Relaxed structures: amorphous Sb49Ge8S26Se17

A learned potential made each cell by melting and quenching, and DFT then relaxed it at 0 K.

A cell of the glass, with its volume free (Ge8S26Sb48Se17), relaxed in r2SCAN+rVV10:
99
Lattice="14.2684 0 0 0 14.2684 0 0 0 14.2684" pbc="T T T"
Sb 11.723 5.898 0.161
S 13.535 7.475 0.212
Se 2.958 3.653 0.302
S 12.958 3.722 0.261
Ge 5.209 4.55 0.337
Sb 2.355 7.005 0.467
Sb 8.758 13.95 0.551
Sb 0.891 0.359 1.124
S 1.933 9.397 1.131
Sb 11.615 10.08 1.53
S 8.326 7.412 1.554
Se 4.997 0.435 1.654
Ge 3.602 12.74 1.679
Ge 3.037 1.849 1.927
Se 8.825 3.747 2.015
S 6.974 10.84 2.04
Sb 6.273 3.269 2.464
Sb 4.39 10.281 2.452
S 11.545 6.08 2.664
Sb 12.372 12.563 2.838
Ge 9.317 5.888 2.853
Sb 13.691 8.84 3.209
Sb 1.156 4.855 3.265
Se 1.894 13.205 3.289
Sb 3.415 6.631 3.442
Sb 7.303 8.67 3.43
Sb 11.691 2.454 3.617
Se 9.547 1.069 4.072
Sb 9.578 10.189 4.323
Sb 2.826 2.715 4.485
Sb 14.195 11.267 4.741
Sb 5.06 4.525 4.764
S 6.539 13.531 4.798
S 8.588 6.199 4.945
S 4.141 10.666 4.86
Sb 13.351 0.617 5.178
Sb 11.64 8.312 5.219
Sb 10.885 13.324 5.156
Sb 1.957 8.138 5.489
Sb 6.393 1.65 5.615
S 11.497 4.009 5.561
Sb 0.156 5.88 5.766
Sb 3.733 13.008 5.96
Sb 9.144 3.911 6.107
Se 12.696 10.206 6.688
Ge 8.337 10.473 6.663
S 6.542 9.072 6.822
Ge 7.326 12.727 6.751
S 4.517 1.379 7.205
Sb 3.8 6.779 7.341
Sb 2.01 4.485 7.504
S 1.927 12.119 7.48
Sb 12.772 1.489 7.865
Se 8.279 0.209 7.994
S 5.395 12.354 7.951
S 0.956 1.483 8.231
Sb 9.844 7.874 8.242
S 9.901 4.741 8.363
S 9.688 10.353 8.431
Se 12.273 13.262 8.43
Sb 0.689 8.722 8.556
Sb 6.969 7.597 8.748
Sb 13.041 6.49 8.777
Se 6.364 3.585 9.035
Sb 5.712 0.374 9.178
Sb 1.197 13.582 9.357
S 0.615 5.027 9.517
Ge 8.485 4.018 9.97
Sb 3.013 7.528 9.974
Se 0.114 10.663 10.214
Sb 4.271 10.116 10.354
S 3.416 13.965 10.415
Se 6.833 9.523 10.499
S 9.155 2.063 10.833
S 3.099 3.326 10.76
Sb 8.892 12.59 10.821
Sb 11.66 13.546 11.011
S 12.31 2.936 11.086
Sb 5.032 4.753 11.091
Sb 10.017 7.716 11.118
S 12.151 6.527 11.16
Se 8.38 5.727 11.643
Sb 12.098 10.705 11.627
Ge 3.39 1.448 12.211
Sb 0.679 7.437 12.35
Sb 7.182 0.076 12.401
Sb 0.021 3.685 12.368
Se 0.819 1.203 12.526
S 3.945 9.537 12.704
Sb 10.553 2.924 12.783
S 6.199 3.447 12.895
Sb 1.503 10.179 12.99
Se 5.687 12.259 13.032
Sb 9.527 11.499 13.522
Se 4.867 6.803 13.829
Sb 7.03 10.169 13.795
Se 11.05 0.647 14.048
Se 13.218 11.207 13.986
S 2.294 13.043 14.129

A cell of the glass, with its volume free (Ge8S26Sb50Se17), relaxed in r2SCAN+rVV10:
101
Lattice="14.4097 0 0 0 14.4097 0 0 0 14.4097" pbc="T T T"
Se 13.979 0.724 0.175
S 7.782 1.158 0.443
Sb 10.144 4.544 0.438
Sb 11.461 9.809 0.937
Sb 9.856 14.286 0.95
S 12.555 4.07 0.955
Sb 4.616 12.193 0.967
Se 1.683 4.444 1.179
Se 13.56 8.362 1.437
S 12.357 12.057 1.39
Ge 5.008 4.016 1.911
S 5.026 6.268 1.877
Sb 2.631 6.864 1.861
Se 3.066 0.672 2.027
S 1.408 11.515 2.161
Se 9.927 6.215 2.439
Se 7.263 3.537 2.621
S 8.615 12.807 2.579
Se 10.352 1.752 2.684
Sb 6.15 10.654 2.891
S 4.05 9.287 3.211
Sb 14.072 12.89 3.191
Sb 12.923 2.034 3.294
Sb 3.065 2.878 3.421
Sb 9.896 9.551 3.408
Sb 6.4 0.7 3.825
Sb 7.816 5.712 3.924
Ge 2.29 10.479 3.981
Sb 10.61 12.286 4.086
S 12.516 4.132 4.414
Sb 1.83 6.243 4.636
Sb 11.837 7.796 4.649
Sb 0.316 8.82 4.765
Sb 5.642 12.519 5.043
S 1.751 14.118 4.987
S 4.761 2.035 5.116
Se 13.534 11.529 5.282
Ge 3.016 12.306 5.439
S 12.591 0.772 5.46
Sb 8.621 0.941 5.705
Se 9.054 4.349 5.794
Sb 4.41 6.768 5.753
Sb 8.702 12.524 6.269
Sb 12.325 2.958 6.689
S 4.415 8.967 6.901
Sb 11.497 9.635 6.909
Se 0.839 2.559 7.104
Sb 11.526 6.031 7.06
Sb 0.486 14.331 7.157
Sb 14.254 8.966 7.623
S 13.914 6.528 7.717
Sb 6.632 1.452 7.771
Sb 6.73 9.353 7.778
Sb 7.46 4.231 7.918
Sb 2.852 11.643 8.019
Sb 3.404 2.549 8.051
Sb 5.746 12.053 8.089
Sb 3.873 5.391 8.224
Se 10.398 7.839 8.491
Sb 10.713 1.551 8.613
S 12.11 12.833 8.578
Ge 9.808 13.165 8.64
S 2.57 14.037 8.575
Sb 9.801 4.056 9.621
S 9.385 11.099 9.755
Sb 14.338 2.959 9.944
S 2.416 8.615 9.931
Sb 1.926 6.206 10.239
S 6.502 8.902 10.232
Sb 7.705 0.395 10.267
S 2.452 2.915 10.304
Sb 12.016 11.203 10.414
S 5.951 3.422 10.621
Sb 5.862 5.91 10.59
S 14.133 0.671 10.723
Se 0.508 11.68 10.707
Ge 11.856 0.444 10.942
Sb 5.574 11.727 11.171
Ge 0.998 9.436 11.434
Sb 8.604 8.172 11.519
Se 13.362 8.253 11.608
Sb 5.108 0.142 11.684
Sb 8.135 2.937 11.705
Sb 8.371 12.144 11.966
Se 3.75 6.291 12.158
S 11.702 12.859 12.209
S 14.312 3.941 12.361
S 11.158 1.984 12.671
Se 7.437 6.195 12.773
S 2.503 13.634 13.206
Sb 2.84 3.629 13.34
Se 10.979 6.491 13.272
Sb 0.498 12.175 13.375
Se 1.927 9.932 13.539
Ge 13.029 2.673 13.634
Sb 5.257 10.005 13.588
Sb 13.538 6.718 13.799
Sb 8.169 9.884 13.774
Sb 6.633 13.626 13.911
S 5.125 3.213 14.232
Ge 1.971 1.15 14.331

A cell of the glass, with its volume free (Ge8S26Sb48Se17), relaxed in r2SCAN+rVV10:
99
Lattice="14.359 0 0 0 14.359 0 0 0 14.359" pbc="T T T"
Ge 1.962 1.028 0.146
Ge 9.515 7.052 0.104
Se 0.537 10.748 0.14
Sb 9.912 9.704 0.174
Sb 5.727 7.859 0.46
Sb 12.814 2.24 0.733
Se 0.698 7.346 0.668
S 3.111 13.579 0.907
Ge 12.107 13.985 0.936
Se 6.625 0.862 1.015
Sb 8.198 13.118 0.995
Sb 0.654 4.722 1.214
S 3.83 9.452 1.219
Sb 3.537 4.417 1.294
S 10.068 0.129 1.863
S 0.671 1.699 1.881
Sb 6.78 4.797 2.031
Ge 2.504 7.974 2.196
Sb 9.416 5.826 2.463
Sb 11.461 9.086 2.536
Sb 1.348 11.293 2.594
S 3.673 6.341 3.042
S 7.539 11.918 2.972
Sb 7.039 2.174 3.243
Sb 11.324 2.928 3.153
Sb 13.225 12.777 3.166
S 11.242 11.397 3.409
Sb 8.842 8.437 3.547
Se 0.947 8.96 3.698
Se 4.45 2.021 3.786
Sb 4.582 13.731 3.905
Se 12.298 5.205 4.017
Sb 0.511 5.196 4.147
Sb 8.343 13.756 4.572
Sb 0.997 2.448 5.021
Sb 12.669 1.255 5.056
S 4.343 10.512 5.155
S 6.125 7.482 5.364
Se 2.466 13.737 5.45
S 7.355 4.309 5.675
S 11.75 8.685 5.769
S 6.156 13.634 5.772
Sb 0.11 10.88 5.901
Sb 9.714 7.329 6.151
Sb 9.903 12.114 6.374
Ge 5.031 8.964 6.601
Ge 5.977 5.68 6.674
S 3.906 4.828 6.795
Sb 2.788 11.529 6.846
Se 8.708 1.408 6.892
Sb 6.244 2.37 7.018
Sb 11.8 2.948 7.272
S 3.026 8.321 7.323
Sb 13.816 13.263 7.358
Sb 13.274 8.949 7.698
Sb 0.271 3.008 7.809
Sb 8.834 9.518 7.867
Sb 0.357 5.852 8.007
S 6.368 9.522 8.334
Sb 8.676 13.628 8.481
S 4.761 0.57 8.627
Sb 5.776 12.627 8.586
Sb 3.169 6.238 8.736
S 6.674 6.032 8.79
Se 11.109 6.159 8.8
Sb 12.176 11.379 8.93
Sb 11.786 0.575 8.965
Sb 1.451 13.168 9.472
Sb 6.82 3.692 9.605
Sb 9.406 7.576 10.098
Sb 0.102 1.285 10.235
Se 1.028 9.002 10.399
Se 9.99 1.744 10.617
Se 4.386 3.676 10.564
Sb 13.542 6.22 10.649
S 10.954 9.371 10.831
Sb 3.993 1.14 10.949
Sb 14.231 11.254 11.016
Ge 6.495 12.655 11.238
S 12.899 3.868 11.34
S 8.758 12.292 11.409
Sb 10.492 4.28 11.536
S 1.434 5.697 11.792
Se 6.313 0.572 12.008
S 3.319 11.799 12.085
Sb 9.475 14.33 12.618
Sb 2.11 7.85 12.667
S 5.909 9.16 12.687
Sb 12.13 8.784 12.896
Se 7.733 6.339 12.982
Se 11.671 13.027 13.094
S 0.652 14.21 13.068
S 11.463 6.435 13.425
Sb 5.41 11.445 13.39
S 3.113 2.566 13.537
Se 4.199 6.026 13.647
Ge 1.932 12.464 13.69
Sb 7.341 3.822 13.75
Se 9.918 3.309 13.989

A cell of the glass, with its volume free (Ge8S26Sb50Se17), relaxed in r2SCAN+rVV10:
101
Lattice="14.3707 0 0 0 14.3707 0 0 0 14.3707" pbc="T T T"
Sb 7.708 12.601 0.074
Sb 4.91 2.12 0.192
Sb 6.22 4.724 0.316
Sb 12.194 12.286 0.546
S 6.576 8.204 0.606
Sb 1.942 14.274 0.644
S 12.051 4.081 1.022
Se 0.405 10.067 1.217
Sb 10.629 2.056 1.375
Sb 2.548 3.241 1.498
Sb 2.081 7.869 1.855
S 9.554 9.825 1.874
Sb 8.555 7.563 1.958
S 12.752 7.211 2.064
Sb 4.161 5.511 2.22
Sb 0.182 12.587 2.207
Sb 6.649 1.163 2.306
Sb 6.805 11.185 2.429
S 4.82 12.725 2.44
S 13.056 1.169 2.67
Sb 7.701 3.851 2.695
Se 10.068 13.437 2.795
Sb 12.372 9.329 3.243
Se 3.854 9.047 3.346
Sb 11.141 5.957 3.448
Sb 0.531 3.625 3.596
Sb 3.101 11.476 3.722
Sb 4.3 1.706 3.897
Se 6.781 7.488 3.892
Ge 11.721 0.192 4.144
Sb 8.028 13.053 4.336
Sb 5.469 4.307 4.493
S 10.537 8.099 4.507
Se 1.962 5.516 4.861
S 14.178 9.255 4.99
Se 1.356 1.915 5.381
S 12.775 5.393 5.381
Se 12.818 12.907 5.388
Se 10.689 1.795 5.575
Se 9.427 11.263 5.812
Se 9.162 5.229 5.948
Ge 8.013 7.358 5.93
Sb 4.921 0.114 6.391
Ge 2.207 3.865 6.605
Sb 14.174 7.486 6.636
Sb 4.056 11.348 6.568
Se 1.63 12.272 6.552
Sb 7.497 9.883 6.734
Sb 12.919 2.552 6.965
Ge 11.224 5.684 7.025
S 6.285 6.702 7.34
Sb 11.371 13.575 7.494
Sb 7.564 0.246 7.558
Sb 3.309 8.481 7.579
Se 11.768 7.821 7.85
Sb 4.459 3.64 8.026
S 0.769 4.352 8.271
S 13.223 0.619 8.417
S 11.418 3.977 8.436
S 12.159 11.395 8.431
S 1.048 9.048 8.496
Sb 3.297 1.028 8.574
Sb 8.103 2.767 8.908
Sb 1.056 11.576 8.971
Se 8.14 9.442 9.237
Ge 7.251 7.177 9.31
Sb 2.736 5.464 9.569
S 3.415 11.73 9.565
S 6.803 13.471 9.572
S 9.02 5.872 9.823
Se 10.172 1.485 9.927
Sb 4.5 9.326 10.109
Ge 5.29 0.586 10.315
Sb 12.931 5.819 10.61
Ge 11.927 11.84 10.593
Se 5.486 6.724 10.815
Se 6.458 2.618 10.887
Sb 10.508 7.404 11.091
S 9.778 12.243 11.086
S 13.342 13.397 11.296
Se 1.186 1.882 11.516
S 12.732 10.009 11.576
S 12.271 3.814 11.889
Sb 9.311 0.196 11.973
Sb 2.34 9.16 11.984
Sb 2.816 3.866 12.057
Sb 6.212 11.266 12.326
S 14.076 7.126 12.358
S 4.878 14.203 12.396
Sb 2.657 13.065 12.466
Sb 7.535 8.741 12.79
Sb 14.137 11.548 12.962
S 10.157 6.557 13.393
Ge 10.888 4.464 13.498
Sb 11.824 0.437 13.621
S 9.186 3.04 13.737
Sb 0.96 5.454 13.673
Sb 3.345 7.124 13.708
Sb 9.64 10.528 13.842
Sb 3.826 10.823 13.841
Sb 0.147 1.862 13.904

A cell of the glass, with its volume free (Ge8S26Sb48Se17), relaxed in r2SCAN+rVV10:
99
Lattice="14.3426 0 0 0 14.3426 0 0 0 14.3426" pbc="T T T"
Sb 3.548 13.079 0.084
Se 8.61 8.12 0.226
Sb 12.141 13.207 0.739
Sb 6.144 14.176 0.79
Sb 10.137 0.989 1.128
Se 13.673 4.902 1.128
Sb 4.285 8.681 1.056
S 3.053 4.542 1.249
S 10.703 11.289 1.329
Se 1.131 1.523 1.363
Sb 0.561 7.347 1.355
S 5.01 1.878 1.647
Ge 1.205 3.701 2.154
Sb 5.896 5.744 2.393
Sb 14.055 10.397 2.539
S 10.324 5.738 2.826
S 8.856 13.986 2.837
Sb 6.859 10.363 2.87
Sb 3.067 12.639 2.903
Se 11.699 1.949 3.02
Sb 2.544 9.846 3.11
S 8.098 2.729 3.234
Ge 10.07 12.18 3.262
Sb 5.882 13.045 3.424
Sb 14.043 13.167 3.423
Sb 12.262 4.474 3.49
S 4.069 6.513 3.928
Se 7.552 7.137 3.883
Sb 10.952 7.866 4.049
Sb 5.942 3.444 4.18
S 1.167 4.154 4.305
S 13.268 7.119 4.473
Se 8.817 10.694 4.591
S 5.305 9.906 4.771
Se 11.749 12.949 4.758
Ge 5.594 7.707 5.069
Sb 14.173 9.332 5.208
Sb 0.774 1.84 5.284
Sb 9.323 2.931 5.363
Se 0.803 12.643 5.803
Sb 4.697 0.79 5.965
Se 7.248 4.25 6.324
Sb 8.783 0.217 6.506
Sb 11.797 10.289 6.467
Se 12.988 2.42 6.618
Sb 3.945 12.424 6.755
Sb 10.606 6.861 6.9
Sb 3.068 4.993 7.012
S 0.639 5.577 7.084
S 5.601 7.184 7.213
Sb 2.501 9.194 7.346
Sb 2.624 2.132 7.483
Sb 6.451 11.216 7.47
Sb 13.336 12.422 7.672
S 8.82 8.257 7.795
S 12.353 8.268 7.942
Sb 6.637 1.375 8.001
S 10.162 0.644 8.531
S 9.894 11.452 8.722
Sb 5.025 9.019 8.798
Sb 14.171 3.232 8.851
Sb 1.216 7.095 8.986
Sb 2.468 13.332 9.048
Sb 0.963 10.873 9.183
Sb 6.715 13.213 9.47
S 12.299 4.707 9.577
Se 3.185 5.496 9.613
S 13.273 1.079 9.778
Sb 9.973 9.165 9.887
Se 6.957 4.495 10.105
Sb 9.555 13.314 10.263
Se 4.133 1.749 10.753
S 7.633 9.05 10.951
Se 10.145 6.312 11.227
Sb 4.422 13.457 11.196
Ge 6.061 2.821 11.585
Sb 9.481 3.287 11.614
S 4.099 10.402 11.636
Se 13.608 7.591 11.71
Sb 1.877 9.085 11.721
Ge 13.721 1.644 11.853
S 0.595 3.504 11.948
Sb 6.064 6.254 11.862
Sb 12.703 5.057 11.991
S 7.7 1.416 12.06
Sb 12.854 12.588 12.327
S 10.292 10.774 12.363
S 0.396 14.198 12.745
Ge 8.398 9.837 12.904
Se 11.639 2.084 12.989
Ge 8.54 6.345 12.958
S 5.432 4.226 13.227
Sb 2.625 7.105 13.642
Sb 0.363 10.711 13.643
S 6.955 11.411 13.682
Ge 4.75 10.758 13.767
Se 9.012 4.259 14.002
Sb 12.837 8.559 14.027
Sb 3.272 2.402 14.321

A cell of the glass, with its volume free (Ge8S26Sb50Se17), relaxed in r2SCAN+rVV10:
101
Lattice="14.4491 0 0 0 14.4491 0 0 0 14.4491" pbc="T T T"
Sb 8.647 8.248 0.289
S 5.212 9.845 0.497
S 11.096 8.135 0.845
Sb 8.499 1.586 0.896
Sb 1.228 6.276 0.959
Se 14.205 10.576 0.985
S 9.889 14.061 1.288
Sb 13.245 3.724 1.385
Se 5.473 3.678 1.513
Ge 5.687 6.042 1.479
Ge 3.52 8.836 1.595
Sb 11.632 10.441 1.672
S 8.536 10.623 1.667
S 6.065 13.181 1.874
Ge 6.368 10.944 2.073
Se 0.017 0.333 2.664
S 7.535 6.673 2.654
S 4.029 6.957 2.728
Sb 1.242 11.891 2.77
Sb 2.09 1.95 2.973
Sb 12.277 1.692 3.139
S 0.957 4.042 3.141
Sb 14.072 7.617 3.062
Sb 12.005 5.564 3.252
S 2.575 9.865 3.328
Sb 9.019 13.284 3.502
Sb 4.432 13.873 3.58
Sb 8.113 4.532 3.799
S 5.968 10.037 4.034
Se 11.556 12.882 4.122
Se 8.575 1.344 4.247
Sb 5.29 3.919 4.165
S 9.468 9.957 4.912
S 0.304 11.482 5.005
Sb 13.117 3.596 5.123
Sb 6.032 1.35 5.267
Sb 4.531 11.518 5.372
Sb 0.793 6.804 5.691
Sb 2.955 1.968 5.805
Sb 14.252 13.771 5.918
S 8.573 5.641 5.99
S 2.786 8.203 6.181
Sb 11.296 11.185 6.179
Se 6.59 12.802 6.333
Sb 11.43 6.878 6.395
Sb 7.873 9.092 6.526
Sb 10.848 3.125 6.878
Se 13.52 8.329 6.948
S 5.233 5.631 7.197
Sb 9.74 13.4 7.281
Sb 2.337 14.066 7.334
Sb 1.405 3.764 7.464
S 12.562 1.506 7.624
Sb 7.343 4.499 7.837
S 13.372 12.568 7.902
S 11.943 5.076 8.037
Ge 9.667 7.979 8.12
Sb 7.889 11.444 8.234
Ge 2.601 8.717 8.391
Se 1.27 10.685 8.402
Ge 3.77 4.581 8.598
S 4.818 9.344 8.741
Sb 1.031 1.414 9.194
Sb 11.857 14.116 9.162
Se 4.989 2.659 9.285
Se 10.786 9.734 9.306
Se 7.333 0.471 9.417
Sb 1.037 6.782 9.506
Sb 5.683 12.905 9.528
Sb 8.096 6.553 9.807
Sb 2.186 11.844 10.535
Se 10.248 2.063 10.641
Ge 3.137 2.039 10.681
Sb 10.63 5.611 10.807
Sb 3.445 6.007 10.848
Sb 5.125 9.353 11.213
S 9.685 12.721 11.229
Ge 8.77 0.274 11.307
S 14.351 12.135 11.445
Sb 14.013 4.192 11.466
Sb 11.407 8.37 11.5
S 4.117 0.251 11.611
Sb 14.276 8.356 11.567
S 2.773 9.748 11.701
Se 5.904 11.829 11.85
Sb 12.221 1.93 12.437
Sb 2.334 3.874 12.482
Sb 6.57 4.563 12.546
S 8.464 9.497 12.585
Se 7.343 0.802 13.111
S 1.018 1.087 13.29
Sb 9.135 5.47 13.3
Sb 13.449 6.261 13.403
Sb 8.821 11.806 13.481
Se 5.702 6.757 13.671
Sb 0.045 13.13 13.697
Se 11.397 11.544 13.799
Sb 3.261 0.459 13.941
Se 2.53 12.411 14.179
Sb 10.662 3.308 14.405
S 2.135 8.355 14.394
